Relaxed point defects in Ga2MgGeN4 (Pmn21)

Each is one defect in a periodic cell, named by the atoms that it adds and removes. Nearby atoms may have rearranged, and its site needn't be the most stable one. Unless it was free, the lattice is the bulk crystal's, which may come from another functional.

One interstitial N atom (Ga16Ge8Mg8N33, charge +1, atomic moments summing to 1.5 μB), loosely relaxed in r2SCAN+rVV10:
65
Lattice="6.4625 5.4955 -5.1685 6.4625 -5.4955 -5.1685 -6.4625 5.4955 -5.1685" pbc="T T T"
N 6.497 4.687 -13.462
Ga 4.886 3.706 -12.926
Ga 8.133 3.77 -12.927
N 6.498 1.078 -11.012
N 1.765 3.662 -10.995
N 4.775 3.678 -10.992
N 8.184 3.684 -10.991
N 1.743 9.178 -10.997
N 9.705 0.833 -10.89
N 3.262 0.87 -10.891
N 3.252 6.348 -10.863
Ga 1.647 1.847 -10.353
Mg 6.479 4.615 -10.374
Ga 4.85 1.863 -10.335
Ga 8.142 1.865 -10.326
Ge 3.264 4.548 -10.338
Ga 1.655 7.356 -10.35
N -0.532 4.382 -8.759
N 9.722 -1.058 -8.472
N 3.276 -0.978 -8.501
N 3.335 4.475 -8.469
N -1.553 1.742 -8.412
N 1.537 1.852 -8.402
N 4.976 1.862 -8.4
N 8.009 1.854 -8.395
N -1.456 7.354 -8.393
N 1.617 7.462 -8.403
N 6.476 4.683 -8.301
N 6.491 -0.839 -8.245
N 0.496 4.915 -8.175
Ga 8.123 -1.856 -7.777
Ga 4.842 -1.842 -7.816
Mg 9.666 0.841 -7.768
Mg 3.279 0.918 -7.781
Ge 0.014 0.979 -7.753
Ge 6.489 0.99 -7.775
Ga 8.031 3.685 -7.761
Mg 3.274 6.419 -7.796
Ga -1.891 3.474 -7.715
Ga 1.87 3.578 -7.681
Ga 4.925 3.683 -7.748
Ge 0.113 6.728 -7.675
N 6.488 -4.437 -5.884
N 4.684 -1.887 -5.898
N 0.031 1.061 -5.891
N 6.502 1.072 -5.899
N 1.76 3.646 -5.781
N -1.694 3.668 -5.831
N 4.783 3.664 -5.808
N 3.276 0.847 -5.694
Mg 6.443 -0.931 -5.582
Ga 4.85 -3.674 -5.196
Ge 3.243 -0.957 -5.184
Ga -1.59 1.822 -5.174
Ga 1.656 1.813 -5.158
Ga 4.886 1.835 -5.174
Ge 3.277 4.546 -5.161
Ge -3.216 4.576 -5.19
Mg 0.035 4.602 -5.199
Mg 6.494 4.614 -5.197
N 3.159 -1.03 -3.313
N -1.476 1.841 -3.253
N 1.552 1.827 -3.228
Mg 3.282 0.905 -2.628
Ge 0.03 0.974 -2.585

One interstitial N atom (Ga16Ge8Mg8N33, charge +3), loosely relaxed in r2SCAN+rVV10:
65
Lattice="6.4625 5.4955 -5.1685 6.4625 -5.4955 -5.1685 -6.4625 5.4955 -5.1685" pbc="T T T"
N 6.45 4.581 -13.525
Ga 4.895 3.565 -13.06
Ga 8.062 3.627 -12.959
N 6.447 1.049 -11.068
N 4.887 3.602 -11.124
N 8.214 3.624 -11.029
N 3.267 6.492 -11.032
N 1.703 9.151 -10.994
N 9.692 0.826 -10.867
N 3.207 0.856 -10.846
Ge 3.603 4.765 -10.697
Ga 4.832 1.816 -10.352
Ga 8.059 1.829 -10.37
Mg 6.55 4.542 -10.357
Ga 1.601 7.334 -10.363
Mg -0.034 4.591 -10.304
Ga 1.606 1.695 -10.202
N 2.02 3.785 -10.162
N 2.42 3.99 -8.889
N 3.543 4.639 -8.741
N 3.224 -1.075 -8.471
N 9.709 -1.051 -8.474
N -1.519 1.811 -8.408
N 4.916 1.844 -8.406
N 7.926 1.845 -8.44
N -1.531 7.252 -8.443
N 1.509 7.268 -8.428
Ga 8.014 -1.854 -8.266
N 6.434 -0.847 -8.274
N 1.437 1.691 -8.285
N 6.482 4.665 -8.284
N -0.123 4.613 -8.234
Mg 9.653 0.946 -7.933
Mg 3.224 0.849 -7.773
Ge 6.455 0.961 -7.761
Ga 8.074 3.647 -7.759
Ge -0.019 6.422 -7.758
Ga 4.831 -1.843 -7.739
Ge -0.094 0.824 -7.731
Ga -1.721 3.625 -7.749
Ga 5.001 3.619 -7.713
Mg 3.248 6.52 -7.733
Ga 1.176 3.421 -7.509
N 6.485 -4.414 -5.88
N -0.035 0.987 -5.863
N 6.475 0.998 -5.899
N 4.771 -1.859 -5.809
N 4.735 3.623 -5.827
N -1.735 3.69 -5.818
N 3.244 0.792 -5.722
N 1.663 3.613 -5.671
Ga 4.851 -3.668 -5.164
Ge 3.241 -0.999 -5.183
Ga 1.638 1.691 -5.189
Ga 4.835 1.768 -5.197
Ga -1.581 1.903 -5.17
Ge -3.255 4.522 -5.159
Ge 3.248 4.534 -5.214
Mg 6.462 4.592 -5.24
Mg -0.085 4.658 -5.204
N 3.187 -1.06 -3.319
N -1.495 1.842 -3.239
N 1.531 1.783 -3.23
Mg 3.233 0.86 -2.597
Ge 0.001 0.961 -2.578

One interstitial N atom (Ga16Ge8Mg8N33, charge -1), loosely relaxed in r2SCAN+rVV10:
65
Lattice="6.4625 5.4955 -5.1685 6.4625 -5.4955 -5.1685 -6.4625 5.4955 -5.1685" pbc="T T T"
N 6.325 4.562 -13.497
Ga 4.757 3.609 -12.935
Ga 8.024 3.753 -12.948
N 6.441 1.067 -11.058
N 1.711 3.713 -11.076
N 3.229 0.818 -10.998
N 4.69 3.633 -10.996
N 8.168 3.684 -11.002
N 1.693 9.166 -10.978
N 9.69 0.863 -10.861
N 3.167 6.383 -10.927
Ga 1.657 1.879 -10.45
Ga 4.782 1.814 -10.358
Ga 8.072 1.852 -10.366
Ge 3.213 4.59 -10.38
Mg 6.413 4.486 -10.292
Ga 1.588 7.346 -10.338
N 1.907 2.222 -8.624
N 3.223 -1.026 -8.505
N 9.657 -1.015 -8.497
N 3.309 4.664 -8.513
N -1.538 1.847 -8.415
N 4.961 1.865 -8.422
N 7.958 1.867 -8.427
N -1.555 7.319 -8.414
N 1.482 7.384 -8.396
N 6.432 -0.802 -8.323
N -0.026 4.716 -8.317
N 6.457 4.651 -8.245
Ga 4.843 -1.787 -7.76
Ga 8.035 -1.831 -7.847
Mg 3.295 0.896 -7.758
Mg 9.645 0.93 -7.829
Ge 6.46 0.988 -7.773
Ga -1.597 3.671 -7.762
Ga 4.812 3.693 -7.782
Ga 1.669 3.885 -7.822
Ge -0.034 6.501 -7.759
Ga 8.062 3.672 -7.747
Mg 3.216 6.52 -7.75
Ge -0.265 0.774 -7.588
N 1.406 1.358 -7.564
N 6.48 -4.435 -5.921
N 6.452 1.058 -5.901
N 1.691 3.722 -5.883
N 4.746 -1.838 -5.816
N -1.727 3.656 -5.824
N 4.713 3.664 -5.841
N -0.243 0.876 -5.714
N 3.299 0.822 -5.646
Ga 1.541 1.78 -5.498
Ga 4.864 -3.663 -5.19
Ge 3.235 -0.961 -5.168
Mg 6.461 -0.89 -5.228
Ga 4.84 1.845 -5.177
Ge 3.204 4.544 -5.194
Ge -3.245 4.553 -5.207
Mg -0.02 4.607 -5.229
Mg 6.429 4.617 -5.239
Ga -1.724 1.845 -5.112
N 1.469 1.86 -3.377
N 3.223 -1.078 -3.302
N -1.543 1.897 -3.19
Mg 3.172 0.895 -2.755
Ge -0.005 0.986 -2.649

One interstitial N atom (Ga16Ge8Mg8N33, charge -3), relaxed in r2SCAN+rVV10:
65
Lattice="6.4625 5.4955 -5.1685 6.4625 -5.4955 -5.1685 -6.4625 5.4955 -5.1685" pbc="T T T"
Ga 8.023 3.825 -13.04
N 6.141 4.512 -13.04
Mg 3.28 6.408 -12.958
Ga 4.618 3.572 -12.8
N 6.45 1.092 -11.052
N 1.696 9.091 -11.083
N 1.673 3.627 -10.96
N 8.208 3.667 -11.035
N 3.29 0.838 -10.941
N 9.695 0.873 -10.878
N 4.613 3.597 -10.853
N 3.226 6.321 -10.88
Mg 6.403 4.587 -10.635
Ga 8.083 1.864 -10.366
Ga 1.616 7.328 -10.375
Ga 4.804 1.8 -10.287
Ge 3.153 4.536 -10.269
Mg 0.006 4.581 -10.309
Ga 1.621 1.705 -10.215
Mg 0.048 10.11 -10.202
N 1.495 -0.036 -9.095
N 3.458 -1.216 -8.409
N 9.615 -1.014 -8.446
N -1.447 1.821 -8.431
N 7.973 1.802 -8.422
N 3.246 4.614 -8.4
N 6.469 4.611 -8.417
N -1.611 7.318 -8.428
N 1.471 7.403 -8.43
N 6.505 -0.837 -8.305
N 4.91 1.82 -8.346
N 1.527 2.206 -8.305
N -0.046 4.77 -8.254
Mg 3.081 0.831 -7.902
Ge 0.162 0.893 -7.882
Ga -1.6 3.649 -7.754
Ga 8.062 3.641 -7.821
Ga 4.845 3.697 -7.768
Ge -0.054 6.559 -7.762
Mg 3.237 6.558 -7.797
Ga 5 -1.906 -7.736
Ga 8.051 -1.853 -7.73
Ge 6.449 0.945 -7.749
Ga 1.597 3.897 -7.667
N 6.433 -4.457 -5.973
N 6.444 1.015 -5.878
N 0.038 1.09 -5.943
N 4.794 -1.838 -5.799
N 3.223 0.849 -5.765
N -1.782 3.678 -5.831
N 4.762 3.699 -5.796
N 1.702 3.747 -5.74
Ga 4.873 -3.667 -5.187
Ge 3.244 -0.958 -5.23
Ga 4.814 1.845 -5.209
Ga -1.598 1.853 -5.233
Ga 1.619 1.864 -5.221
Mg -0.07 4.621 -5.209
Ge -3.375 4.582 -5.059
Ge 3.237 4.578 -5.139
N 3.236 -1.081 -3.358
N -1.448 1.799 -3.291
N 1.538 1.825 -3.259
Mg 3.208 0.829 -2.632
Ge 0.025 0.896 -2.648

One interstitial N atom (Ga16Ge8Mg8N33, charge +2, atomic moments summing to 0.7 μB), loosely relaxed in r2SCAN+rVV10:
65
Lattice="6.4625 5.4955 -5.1685 6.4625 -5.4955 -5.1685 -6.4625 5.4955 -5.1685" pbc="T T T"
N 6.494 4.686 -13.467
Ga 4.88 3.719 -12.928
Ga 8.133 3.778 -12.931
N 6.505 1.055 -11.026
N 1.773 3.656 -10.991
N 4.782 3.674 -10.994
N 8.201 3.675 -10.995
N 1.747 9.179 -10.996
N 9.717 0.837 -10.883
N 3.265 0.862 -10.888
N 3.259 6.343 -10.869
Ga 1.653 1.839 -10.354
Mg 6.488 4.606 -10.374
Ga 1.669 7.359 -10.365
Ga 4.844 1.859 -10.339
Ga 8.156 1.858 -10.327
Ge 3.271 4.546 -10.345
N -0.571 4.488 -8.738
N 9.722 -1.055 -8.481
N 3.279 -0.989 -8.496
N 3.308 4.481 -8.472
N -1.536 1.758 -8.407
N 1.537 1.837 -8.402
N 4.97 1.869 -8.407
N 8.012 1.859 -8.399
N -1.464 7.364 -8.397
N 1.619 7.452 -8.412
N 6.473 4.686 -8.304
N 6.494 -0.834 -8.204
N 0.43 4.876 -8.201
Ga 8.142 -1.868 -7.778
Ga 4.842 -1.849 -7.808
Mg 9.665 0.832 -7.774
Mg 3.286 0.903 -7.779
Ge 6.487 1.014 -7.779
Ga 4.918 3.693 -7.756
Ga 8.016 3.691 -7.758
Mg 3.276 6.419 -7.784
Ge 0.021 0.967 -7.735
Ga -1.968 3.417 -7.679
Ga 1.911 3.523 -7.668
Ge 0.103 6.805 -7.667
N 6.494 -4.439 -5.879
N 4.713 -1.873 -5.86
N 0.032 1.054 -5.878
N 6.504 1.086 -5.899
N -1.691 3.664 -5.832
N 1.748 3.655 -5.789
N 4.777 3.665 -5.818
Mg 6.473 -0.912 -5.73
N 3.273 0.848 -5.693
Ga 4.861 -3.681 -5.195
Ge 3.246 -0.95 -5.182
Ga -1.587 1.813 -5.161
Ga 1.654 1.811 -5.154
Ga 4.88 1.842 -5.182
Ge 3.278 4.548 -5.17
Ge -3.215 4.574 -5.186
Mg 0.03 4.59 -5.158
Mg 6.49 4.61 -5.203
N 3.166 -1.036 -3.308
N -1.479 1.839 -3.241
N 1.553 1.824 -3.227
Mg 3.278 0.905 -2.621
Ge 0.031 0.974 -2.58

One interstitial N atom (Ga16Ge8Mg8N33, charge -2, atomic moments summing to 0.8 μB), loosely relaxed in r2SCAN+rVV10:
65
Lattice="6.4625 5.4955 -5.1685 6.4625 -5.4955 -5.1685 -6.4625 5.4955 -5.1685" pbc="T T T"
Ga 8.028 3.776 -12.985
Ga 4.624 3.544 -12.833
N 6.161 4.505 -12.733
N 6.439 1.082 -11.052
N 1.752 9.091 -11.097
N 1.677 3.649 -10.972
N 8.239 3.656 -11
N 3.216 0.809 -10.853
N 9.703 0.873 -10.883
N 4.604 3.573 -10.87
N 3.233 6.329 -10.882
Mg 6.42 4.587 -10.599
Ga 8.084 1.854 -10.365
Ga 1.62 7.328 -10.369
Ga 4.793 1.787 -10.28
Ge 3.167 4.542 -10.283
Mg 0.007 4.601 -10.33
Ga 1.577 1.772 -10.246
N 1.155 -0.156 -8.975
N 3.398 -1.159 -8.459
N 9.633 -1.015 -8.46
N -1.465 1.823 -8.43
N 7.974 1.806 -8.424
N 3.257 4.602 -8.416
N 6.474 4.632 -8.384
N -1.609 7.29 -8.426
N 1.47 7.397 -8.426
N 6.496 -0.827 -8.311
N 4.908 1.819 -8.346
N 1.536 2.15 -8.34
N -0.02 4.748 -8.27
Mg 3.08 0.836 -7.899
Ga 4.956 -1.862 -7.754
Ge 0.109 0.929 -7.816
Mg 9.734 0.911 -7.789
Ge 6.451 0.955 -7.752
Ga 8.083 3.645 -7.847
Ga -1.581 3.655 -7.779
Ga 4.845 3.69 -7.782
Ge -0.046 6.535 -7.761
Mg 3.235 6.535 -7.796
Ga 8.05 -1.833 -7.741
Ga 1.623 3.857 -7.699
N 6.441 -4.413 -5.997
N 6.453 1.034 -5.882
N 0.051 1.128 -5.9
N 4.793 -1.824 -5.814
N 3.227 0.849 -5.774
N -1.723 3.67 -5.85
N 1.73 3.74 -5.771
N 4.772 3.691 -5.801
Mg 6.541 4.63 -5.303
Ga 4.867 -3.654 -5.196
Ge 3.258 -0.946 -5.212
Ga -1.594 1.845 -5.221
Ga 4.815 1.836 -5.211
Ga 1.648 1.878 -5.208
Mg -0.023 4.616 -5.214
Ge 3.251 4.58 -5.155
Ge -3.268 4.503 -5.135
N 3.255 -1.057 -3.34
N -1.474 1.834 -3.285
N 1.55 1.844 -3.255
Ge 0.02 0.943 -2.673
Mg 3.195 0.839 -2.586

One interstitial Mg atom (Ga16Ge8Mg9N32, charge +2), loosely relaxed in r2SCAN+rVV10:
65
Lattice="6.4625 5.4955 -5.1685 6.4625 -5.4955 -5.1685 -6.4625 5.4955 -5.1685" pbc="T T T"
N 6.478 4.632 -13.45
Ga 4.865 3.66 -12.914
Ga 8.091 3.661 -12.914
N 6.479 1.007 -11.073
N 4.732 3.661 -10.978
N 8.224 3.662 -10.978
N 1.766 9.197 -10.969
N 3.356 0.779 -10.925
N 9.601 0.778 -10.925
N 1.663 3.609 -10.907
N 3.23 6.325 -10.857
Ga 1.818 1.685 -10.434
Ga 4.891 1.841 -10.367
Ga 8.067 1.842 -10.367
Ge 3.222 4.525 -10.312
Mg 6.477 4.564 -10.338
Ga 1.66 7.386 -10.332
Mg 0.016 2.929 -9.504
N 3.247 4.46 -8.45
N 3.253 -1.021 -8.434
N 9.701 -1.022 -8.433
N -1.457 1.867 -8.439
N 1.489 1.867 -8.436
N 4.939 1.878 -8.432
N 8.016 1.877 -8.432
N 0.015 4.626 -8.36
N -1.493 7.34 -8.405
N 1.523 7.34 -8.404
N 6.479 4.672 -8.249
N 6.476 -0.794 -8.15
Mg 3.242 0.929 -7.769
Mg 9.713 0.929 -7.77
Ge 6.477 1.074 -7.807
Ge 0.015 6.444 -7.785
Mg 3.222 6.396 -7.83
Ga 4.856 -1.837 -7.731
Ga 8.097 -1.835 -7.732
Ge 0.015 0.893 -7.705
Ga -1.655 3.704 -7.66
Ga 1.686 3.705 -7.659
Ga 4.867 3.692 -7.742
Ga 8.091 3.691 -7.741
N 6.478 1.289 -5.955
N 0.014 1.005 -5.854
N 6.479 -4.411 -5.824
N -1.668 3.624 -5.754
N 1.699 3.624 -5.753
N 4.727 3.702 -5.801
N 4.829 -1.886 -5.739
N 3.262 0.831 -5.688
Mg 6.478 -0.608 -5.627
Ga 4.677 -3.81 -5.266
Ga 4.833 1.891 -5.165
Mg 6.478 4.58 -5.195
Ge 3.271 -0.969 -5.144
Ga -1.603 1.79 -5.139
Ga 1.631 1.79 -5.138
Ge -3.177 4.511 -5.134
Ge 3.208 4.511 -5.132
Mg 0.015 4.595 -5.11
N 3.247 -1.036 -3.283
N -1.501 1.84 -3.191
N 1.53 1.84 -3.189
Mg 3.271 0.9 -2.663
Ge 0.014 0.967 -2.552

One interstitial Ga atom (Ga17Ge8Mg8N32, charge +3), loosely relaxed in r2SCAN+rVV10:
65
Lattice="6.4625 5.4955 -5.1685 6.4625 -5.4955 -5.1685 -6.4625 5.4955 -5.1685" pbc="T T T"
N 6.477 4.634 -13.441
Ga 4.866 3.654 -12.905
Ga 8.087 3.655 -12.905
N 6.478 1.018 -11.071
N 4.71 3.657 -10.976
N 8.245 3.657 -10.976
N 1.76 9.182 -10.971
N 3.335 0.776 -10.909
N 9.62 0.775 -10.91
N 1.635 3.598 -10.898
N 3.228 6.319 -10.867
Ga 1.775 1.666 -10.453
Ga 4.875 1.84 -10.372
Ga 8.081 1.841 -10.372
Mg 6.477 4.549 -10.351
Ge 3.214 4.529 -10.302
Ga 1.652 7.367 -10.338
Ga 0.012 3.111 -9.454
N -1.405 1.923 -8.464
N 1.431 1.924 -8.464
N 3.238 -1.012 -8.417
N 9.716 -1.012 -8.418
N 4.925 1.892 -8.442
N 8.03 1.892 -8.442
N 3.236 4.463 -8.442
N -1.494 7.335 -8.409
N 1.523 7.336 -8.408
N 6.477 4.663 -8.268
N 0.015 4.584 -8.194
N 6.478 -0.783 -8.137
Ga 4.839 -1.853 -7.783
Ga 8.118 -1.855 -7.778
Mg 3.236 0.943 -7.782
Mg 9.717 0.942 -7.781
Ge 6.478 1.129 -7.837
Mg 3.216 6.395 -7.816
Ge 0.014 6.461 -7.781
Ge 0.013 0.89 -7.696
Ga 4.866 3.701 -7.741
Ga 8.088 3.701 -7.741
Ga -1.695 3.715 -7.58
Ga 1.724 3.714 -7.581
Mg 6.478 -0.654 -5.982
N 6.478 1.269 -5.966
N 0.014 1.004 -5.852
N 6.478 -4.456 -5.843
N 4.732 3.686 -5.803
N 4.861 -1.898 -5.728
N 3.263 0.822 -5.699
N -1.684 3.617 -5.697
N 1.714 3.615 -5.697
Ga 4.719 -3.83 -5.285
Ga 4.84 1.87 -5.171
Mg 6.477 4.548 -5.186
Ge 3.28 -0.968 -5.133
Ga -1.61 1.773 -5.13
Ga 1.638 1.771 -5.128
Ge -3.204 4.509 -5.116
Ge 3.234 4.508 -5.117
Mg 0.016 4.602 -5.113
N 3.255 -1.032 -3.273
N -1.506 1.825 -3.186
N 1.533 1.824 -3.185
Ge 0.013 0.948 -2.567
Mg 3.275 0.899 -2.648

One interstitial Ga atom (Ga17Ge8Mg8N32, charge +1), loosely relaxed in r2SCAN+rVV10:
65
Lattice="6.4625 5.4955 -5.1685 6.4625 -5.4955 -5.1685 -6.4625 5.4955 -5.1685" pbc="T T T"
N 6.464 4.644 -13.456
Ga 4.878 3.645 -12.894
Ga 8.05 3.645 -12.894
N 1.852 3.598 -11.167
N 6.464 1.119 -10.974
N 4.769 3.667 -10.962
N 8.159 3.667 -10.962
N 1.69 9.127 -10.994
N 3.246 0.815 -10.887
N 9.683 0.815 -10.886
N 3.215 6.316 -10.867
Ga 1.657 1.818 -10.425
Ge 3.229 4.517 -10.363
Mg 6.464 4.585 -10.353
Ga 4.824 1.849 -10.333
Ga 8.104 1.849 -10.333
Ga 1.6 7.296 -10.343
Ga 0.008 3.452 -9.193
N 3.146 -1.003 -8.461
N 9.781 -1.003 -8.458
N 3.235 4.446 -8.47
N -1.488 1.885 -8.39
N 1.489 1.889 -8.39
N 4.916 1.852 -8.405
N 8.011 1.852 -8.405
N -1.495 7.311 -8.393
N 1.498 7.311 -8.393
N 6.463 -0.847 -8.252
N 6.464 4.652 -8.295
Ga 4.756 -1.873 -7.921
Ga 8.17 -1.872 -7.92
Mg 3.226 0.908 -7.773
Mg 9.701 0.908 -7.771
Ge 6.463 1.027 -7.836
Ga 4.875 3.673 -7.761
Ga 8.054 3.673 -7.762
Mg 3.216 6.386 -7.794
Ge 0.001 0.917 -7.723
Ge 0.002 6.47 -7.666
N 0.004 4.595 -7.604
Ga -1.788 3.658 -7.516
Ga 1.795 3.659 -7.511
Mg 6.461 -0.942 -6.077
N 4.611 -1.899 -6.001
N 6.464 -4.491 -5.877
N 0.002 1.038 -5.875
N 6.463 1.06 -5.949
N 4.776 3.633 -5.825
N 3.251 0.82 -5.7
N -1.796 3.607 -5.636
N 1.8 3.608 -5.633
Ga 4.81 -3.675 -5.253
Mg 0.001 4.595 -5.306
Ge 3.236 -0.979 -5.196
Ga 4.865 1.801 -5.175
Mg 6.464 4.569 -5.194
Ga -1.641 1.756 -5.145
Ga 1.645 1.755 -5.144
Ge -3.316 4.538 -5.134
Ge 3.32 4.539 -5.131
N 3.232 -1.05 -3.302
N -1.519 1.78 -3.232
N 1.521 1.78 -3.23
Ge 0.001 0.939 -2.576
Mg 3.249 0.89 -2.626

One interstitial Ga atom (Ga17Ge8Mg8N32, charge +2, atomic moments summing to 0.8 μB), loosely relaxed in r2SCAN+rVV10:
65
Lattice="6.4625 5.4955 -5.1685 6.4625 -5.4955 -5.1685 -6.4625 5.4955 -5.1685" pbc="T T T"
N 6.477 4.645 -13.453
Ga 4.88 3.655 -12.903
Ga 8.073 3.654 -12.902
N 6.477 1.051 -11.027
N 1.782 3.625 -11.035
N 4.764 3.662 -10.973
N 8.191 3.661 -10.973
N 1.736 9.152 -10.985
N 3.289 0.807 -10.897
N 9.665 0.807 -10.897
N 3.238 6.329 -10.869
Ga 1.711 1.753 -10.454
Ga 4.858 1.844 -10.354
Ga 8.095 1.845 -10.354
Mg 6.477 4.572 -10.353
Ge 3.253 4.534 -10.336
Ga 1.636 7.332 -10.339
Ga 0.015 3.209 -9.294
N 3.253 4.464 -8.459
N 3.195 -1 -8.442
N 9.758 -1 -8.443
N -1.442 1.909 -8.412
N 1.473 1.908 -8.412
N 4.932 1.87 -8.423
N 8.023 1.871 -8.422
N -1.491 7.33 -8.4
N 1.52 7.329 -8.399
N 6.478 4.656 -8.292
N 6.476 -0.816 -8.179
N 0.016 4.604 -7.964
Ga 4.794 -1.855 -7.837
Ga 8.159 -1.855 -7.839
Mg 3.237 0.933 -7.778
Mg 9.718 0.934 -7.778
Ge 6.477 1.075 -7.822
Ga 4.882 3.687 -7.753
Ga 8.076 3.689 -7.753
Mg 3.226 6.397 -7.806
Ge 0.016 0.901 -7.697
Ge 0.014 6.475 -7.728
Ga -1.74 3.707 -7.548
Ga 1.772 3.707 -7.549
Mg 6.477 -0.809 -6.012
N 6.477 -4.502 -5.879
N 4.71 -1.871 -5.864
N 0.014 1.027 -5.855
N 6.477 1.152 -5.943
N 4.757 3.657 -5.816
N 3.253 0.834 -5.7
N -1.725 3.634 -5.669
N 1.754 3.633 -5.671
Ga 4.78 -3.744 -5.285
Ge 3.239 -0.961 -5.166
Ga 4.855 1.836 -5.17
Mg 0.015 4.603 -5.166
Mg 6.477 4.552 -5.194
Ga -1.618 1.782 -5.137
Ga 1.645 1.782 -5.137
Ge -3.256 4.534 -5.127
Ge 3.284 4.534 -5.128
N 3.241 -1.031 -3.289
N -1.505 1.814 -3.209
N 1.533 1.814 -3.21
Ge 0.014 0.942 -2.582
Mg 3.265 0.902 -2.638

One interstitial Ge atom (Ga16Ge9Mg8N32, charge +4), loosely relaxed in r2SCAN+rVV10:
65
Lattice="6.4625 5.4955 -5.1685 6.4625 -5.4955 -5.1685 -6.4625 5.4955 -5.1685" pbc="T T T"
N 6.476 4.679 -13.479
Ga 8.053 3.626 -12.951
Ga 4.855 3.733 -12.893
N 1.677 9.095 -11.053
N 6.466 1.011 -11.014
N 8.182 3.66 -11.021
N 9.69 0.863 -10.875
N 1.709 3.671 -10.95
N 4.75 3.672 -10.947
N 3.229 6.328 -10.878
N 3.228 0.78 -10.747
Ga 1.597 1.853 -10.403
Ga 4.856 1.851 -10.406
Mg 6.494 4.596 -10.423
Ga 8.076 1.847 -10.34
Ge 3.228 4.554 -10.346
Ga 1.623 7.288 -10.345
N 3.228 -1.27 -8.575
Mg 3.224 0.646 -8.624
N 9.691 -0.999 -8.451
N -1.455 1.849 -8.416
N 7.907 1.849 -8.415
N 3.228 4.464 -8.448
N 1.482 7.306 -8.407
N 6.442 -0.815 -8.309
N 1.643 1.909 -8.3
N 4.807 1.911 -8.292
N -0.099 4.731 -8.345
N 6.56 4.734 -8.348
N -1.535 7.382 -8.287
Ga 1.465 3.853 -7.923
Ga 4.994 3.86 -7.931
Ga 4.865 -1.868 -7.782
Mg 9.689 0.961 -7.791
Ga -1.634 3.663 -7.811
Ga 8.091 3.663 -7.811
Mg 3.228 6.456 -7.788
Ga 8.064 -1.762 -7.725
Ge 0.027 0.968 -7.731
Ge 6.428 0.968 -7.727
Mg -3.236 6.391 -7.717
Ge -0.011 6.489 -7.713
Ge 3.237 2.382 -6.872
N 4.74 -1.836 -5.852
N 0.003 1.029 -5.876
N 6.454 1.029 -5.873
N 1.859 3.534 -5.936
N 4.604 3.536 -5.934
N -1.682 3.6 -5.884
N 6.453 -4.485 -5.848
N 3.23 0.945 -5.634
Mg 6.428 -0.901 -5.253
Ge -3.234 4.356 -5.277
Ga 4.843 -3.649 -5.173
Ge 3.23 -0.98 -5.227
Ga -1.628 1.792 -5.177
Mg -0.006 4.553 -5.222
Mg 6.461 4.552 -5.226
Ge 3.23 4.621 -5.119
Ga 1.488 1.773 -4.993
Ga 4.97 1.772 -4.986
N 3.229 -1.004 -3.355
N -1.488 1.812 -3.24
N 1.529 1.889 -3.124
Ge 0.007 0.997 -2.547

One interstitial Ge atom (Ga16Ge9Mg8N32, charge +2), loosely relaxed in r2SCAN+rVV10:
65
Lattice="6.4625 5.4955 -5.1685 6.4625 -5.4955 -5.1685 -6.4625 5.4955 -5.1685" pbc="T T T"
N 6.464 4.641 -13.461
Ga 4.877 3.639 -12.896
Ga 8.051 3.641 -12.897
N 1.829 3.614 -11.109
N 6.464 1.061 -11.007
N 4.771 3.654 -10.967
N 8.154 3.654 -10.968
N 1.702 9.129 -10.992
N 3.272 0.799 -10.898
N 9.66 0.8 -10.894
N 3.228 6.321 -10.873
Ga 1.701 1.78 -10.482
Ge 3.248 4.523 -10.357
Ga 4.843 1.838 -10.342
Ga 8.086 1.838 -10.343
Mg 6.463 4.576 -10.344
Ga 1.61 7.301 -10.345
Ge 0.013 3.289 -9.214
N 3.151 -0.997 -8.451
N 3.245 4.454 -8.468
N 9.775 -0.998 -8.445
N -1.452 1.922 -8.408
N 1.447 1.931 -8.412
N 4.922 1.855 -8.412
N 8.004 1.855 -8.412
N -1.498 7.31 -8.4
N 1.504 7.312 -8.4
N 6.465 4.658 -8.288
N 6.463 -0.843 -8.215
Ga 4.758 -1.861 -7.887
Ga 8.167 -1.86 -7.883
Mg 3.22 0.927 -7.782
Mg 9.704 0.925 -7.779
Ge 6.463 1.036 -7.819
Ga 4.879 3.676 -7.758
Ga 8.051 3.675 -7.759
N 0.007 4.574 -7.78
Mg 3.216 6.389 -7.805
Ge -0.001 0.89 -7.697
Ge 0.003 6.471 -7.7
Ga -1.808 3.69 -7.504
Ga 1.817 3.696 -7.494
Mg 6.456 -0.913 -6.051
N 6.464 -4.485 -5.875
N 4.629 -1.884 -5.949
N 0.002 1.031 -5.861
N 6.464 1.07 -5.934
N 4.763 3.634 -5.821
N 3.236 0.826 -5.706
N -1.769 3.621 -5.639
N 1.773 3.622 -5.631
Ga 4.768 -3.71 -5.302
Ge 3.216 -0.973 -5.192
Ga 4.855 1.806 -5.177
Mg 0.001 4.59 -5.215
Mg 6.464 4.562 -5.2
Ga -1.636 1.766 -5.136
Ga 1.639 1.766 -5.133
Ge -3.304 4.53 -5.126
Ge 3.309 4.532 -5.12
N 3.223 -1.043 -3.303
N -1.52 1.798 -3.218
N 1.523 1.798 -3.214
Ge 0.001 0.944 -2.579
Mg 3.252 0.891 -2.64
